Relaxed structures from a DFT study of the aqueous cleavage of the Si-N bond of SiF3-N(SiH3)2 (a cluster model of silicon nitride) by H2PO4⁻; 3 further explicit waters

They can include metastable forms and fragments. Learned potentials proposed many of the starting structures.

The reactants' complex (3 F, 14 H, 1 N, 7 O, 1 P and 3 Si atoms, charge -1, singlet), relaxed in B3LYP-D4 in a continuum of water:
29
pbc="F F F"
F -0.608 -1.117 -2.478
Si 0.236 0.231 -2.573
F 0.31 0.429 -4.169
F -0.669 1.449 -2.098
N 1.817 0.231 -1.997
Si 2.36 1.043 -0.524
Si 3.097 -0.569 -2.917
O -0.211 -0.117 0.07
P -0.218 -1.51 0.879
O -1.665 -2.139 0.588
O 0.789 -2.409 0.241
O -0.083 -1.209 2.353
O -1.895 0.4 3.408
O -1.535 1.901 1.169
O -3.699 -0.922 1.837
H 1.452 2.15 -0.169
H 3.69 1.608 -0.877
H 2.561 0.113 0.605
H 3.809 0.39 -3.794
H 2.486 -1.639 -3.737
H 4.054 -1.145 -1.944
H -2.428 -1.674 1.038
H -1.164 -0.222 3.122
H -0.945 2.663 1.272
H -1.814 0.523 4.365
H -3.196 -0.384 2.495
H -1.687 1.558 2.082
H -0.713 0.641 0.497
H -4.132 -0.274 1.26

The products' complex (3 F, 14 H, 1 N, 7 O, 1 P and 3 Si atoms, charge -1, singlet), relaxed in B3LYP-D4 in a continuum of water:
29
pbc="F F F"
F -2.89 -2.328 2.029
Si -1.73 -1.454 1.288
F -2.685 -0.055 1.493
F -0.82 -2.889 1.084
N 1.013 1.438 0.298
Si 0.643 2.924 -0.533
Si 2.369 1.133 1.345
O -2.041 1.166 -0.807
P -2.274 -0.269 -1.465
O -1.225 -0.332 -2.609
O -3.655 -0.489 -1.944
O -1.812 -1.315 -0.388
O 1.18 -0.484 -1.866
O -0.502 -0.718 2.123
O 1.341 -2.901 -0.628
H 0.305 2.684 -1.956
H -0.477 3.656 0.107
H 1.866 3.762 -0.472
H 3.559 1.787 0.751
H 2.178 1.656 2.723
H 2.591 -0.332 1.435
H 1.278 -1.362 -1.414
H 0.184 0.911 0.592
H 1.233 0.181 -1.14
H -0.221 -0.391 -2.315
H -2.411 1.214 0.098
H 0.282 -1.273 2.247
H 0.589 -2.939 -0.002
H 2.132 -2.977 -0.073

An intermediate (3 F, 14 H, 1 N, 7 O, 1 P and 3 Si atoms, charge -1, singlet), relaxed in B3LYP-D4 in a continuum of water:
29
pbc="F F F"
F -0.885 0.673 1.736
Si -1.765 0.108 0.355
F -2.668 -0.5 -0.952
F -3.116 0.113 1.279
N -1.284 1.503 -0.563
Si -0.65 2.918 0.242
Si -1.544 1.515 -2.292
O -0.856 -1.314 0.453
P -0.466 -2.555 -0.424
O 0.417 -3.438 0.529
O 0.44 -1.995 -1.58
O -1.583 -3.361 -0.962
O 2.066 -0.073 -0.996
O 2.422 -2.401 1.783
O 1.794 0.224 1.713
H 0.754 2.765 0.695
H -1.486 3.321 1.398
H -0.68 4.038 -0.732
H -1.011 0.301 -2.949
H -0.796 2.675 -2.842
H -2.967 1.692 -2.677
H 1.2 -3 1.014
H 1.081 -1.238 -1.338
H 2.002 0.119 -0.028
H 1.788 0.744 -1.437
H 2.239 -1.431 1.863
H 2.45 -2.737 2.692
H 2.265 0.927 2.184
H 0.837 0.406 1.835

An intermediate (3 F, 14 H, 1 N, 7 O, 1 P and 3 Si atoms, charge -1, singlet), relaxed in B3LYP-D4 in a continuum of water:
29
pbc="F F F"
F -0.631 -1.192 -2.3
Si 0.289 0.121 -2.071
F 0.51 0.305 -3.72
F -0.515 1.523 -1.945
N 1.958 0.046 -1.686
Si 2.621 0.66 -0.187
Si 3.078 -0.539 -2.902
O -0.169 -0.066 -0.173
P -0.341 -1.452 0.744
O -1.839 -1.891 0.456
O 0.575 -2.47 0.172
O -0.174 -1.006 2.166
O -1.889 0.735 3.186
O -1.222 1.971 0.881
O -3.748 -0.47 1.603
H 1.872 1.851 0.271
H 4.018 1.071 -0.478
H 2.658 -0.347 0.898
H 3.484 0.508 -3.872
H 2.494 -1.687 -3.633
H 4.293 -1.004 -2.189
H -2.56 -1.348 0.904
H -1.201 0.052 2.947
H -2.028 2.218 0.4
H -1.751 0.978 4.113
H -4.389 -1.036 2.059
H -1.524 1.691 1.782
H -0.616 0.784 0.257
H -3.252 -0.004 2.317

An intermediate (3 F, 14 H, 1 N, 7 O, 1 P and 3 Si atoms, charge -1, singlet), relaxed in B3LYP-D4 in a continuum of water:
29
pbc="F F F"
F -1.064 -2.107 2.012
Si -1.1 -0.703 1.101
F -0.615 0.173 2.384
F -2.699 -0.873 0.844
N -1.195 0.974 0.096
Si -1.744 2.407 1.058
Si -2.044 0.827 -1.496
O 2.05 -2.246 0.991
P 1.071 -2.416 -0.132
O 1.569 -2.425 -1.542
O 0.229 -3.775 0.055
O -0.029 -1.249 -0.025
O 2.708 0.311 1.603
O 1.447 1.628 -0.486
O 1.716 0.02 -2.713
H -2.207 3.42 0.082
H -2.862 1.986 1.924
H -0.595 2.92 1.825
H -3.464 1.163 -1.263
H -1.893 -0.545 -2.01
H -1.42 1.812 -2.404
H 2.568 0.075 -3.171
H -0.202 -3.832 0.926
H 2.474 -0.636 1.422
H 2.238 0.533 2.421
H -0.182 1.19 -0.137
H 1.937 1.182 0.246
H 1.619 1.077 -1.287
H 1.691 -0.891 -2.323

An intermediate (3 F, 14 H, 1 N, 7 O, 1 P and 3 Si atoms, charge -1, singlet), relaxed in B3LYP-D4 in a continuum of water:
29
pbc="F F F"
F 0.181 -2.147 0.067
Si 0.786 -0.692 -0.588
F 2.278 -1.394 -0.945
F 0.226 -1.179 -2.145
N 1.403 -0.014 0.966
Si 0.446 1.113 1.863
Si 2.92 -0.593 1.564
O -2.366 -0.938 -1.939
P -2.222 0.197 -0.831
O -2.639 1.537 -1.329
O -3.16 -0.251 0.345
O -0.764 0.147 -0.34
O -2.114 -2.333 1.508
O 1.406 0.878 -1.545
O -0.358 2.589 -2.429
H 1.248 1.569 3.032
H -0.811 0.551 2.422
H 0.102 2.339 1.098
H 4.092 -0.137 0.769
H 3.122 -0.075 2.944
H 2.989 -2.076 1.654
H -1.229 2.324 -2.041
H -1.248 -2.35 1.044
H -2.832 -1.086 0.824
H -2.547 -3.167 1.269
H -1.478 -1.214 -2.271
H 2.035 1.389 -1.01
H 0.71 1.541 -1.877
H -0.176 3.474 -2.076

An intermediate (3 F, 14 H, 1 N, 7 O, 1 P and 3 Si atoms, charge -1, singlet), relaxed in B3LYP-D4 in a continuum of water:
29
pbc="F F F"
F 1.498 1.11 1.856
Si 0.559 0.915 0.466
F 1.547 2.022 -0.363
F -0.507 2.117 0.942
N -0.508 -0.412 1.463
Si -2.205 0.13 1.785
Si 0.306 -1.097 2.925
O 1.156 -0.8 -2.36
P -0.251 -0.206 -2.313
O -0.407 0.91 -3.438
O -1.382 -1.176 -2.49
O -0.386 0.556 -0.942
O -1.324 -2.63 -0.178
O 1.714 -0.464 0.004
O 1.279 2.894 -2.931
H -2.923 -1.073 2.269
H -2.83 0.61 0.542
H -2.193 1.142 2.856
H 1.679 -1.521 2.608
H 0.246 -0.103 4.013
H -0.498 -2.282 3.307
H 0.243 1.669 -3.33
H -0.646 -1.225 0.816
H -1.387 -2.189 -1.063
H -0.652 -3.319 -0.289
H 1.639 -0.692 -1.035
H 2.642 -0.339 0.258
H 2.132 2.803 -3.383
H 1.457 2.652 -1.996

An intermediate (3 F, 14 H, 1 N, 7 O, 1 P and 3 Si atoms, charge -1, singlet), relaxed in B3LYP-D4 in a continuum of water:
29
pbc="F F F"
F 0.368 1.898 1.905
Si 0.167 1.143 0.397
F 0.993 2.413 -0.397
F -1.304 1.926 0.158
N -0.833 -0.3 1.35
Si -1.886 0.261 2.702
Si 0.22 -1.676 1.862
O 2.029 -0.902 -1.622
P 0.556 -0.658 -2.149
O 0.697 0.133 -3.507
O -0.195 -1.919 -2.402
O -0.125 0.267 -1.122
O -2.242 -2.064 -0.526
O 1.642 0.221 0.619
O 1.638 2.528 -3.02
H -1.071 0.217 3.935
H -2.99 -0.721 2.809
H -2.438 1.604 2.469
H 1.219 -1.233 2.849
H -0.705 -2.613 2.555
H 0.779 -2.368 0.69
H 1.1 1.055 -3.392
H -1.458 -0.727 0.634
H -1.567 -2.052 -1.245
H -3.044 -1.702 -0.932
H 2.111 -0.497 -0.691
H 2.284 0.621 1.22
H 2.603 2.586 -3.095
H 1.45 2.56 -2.055
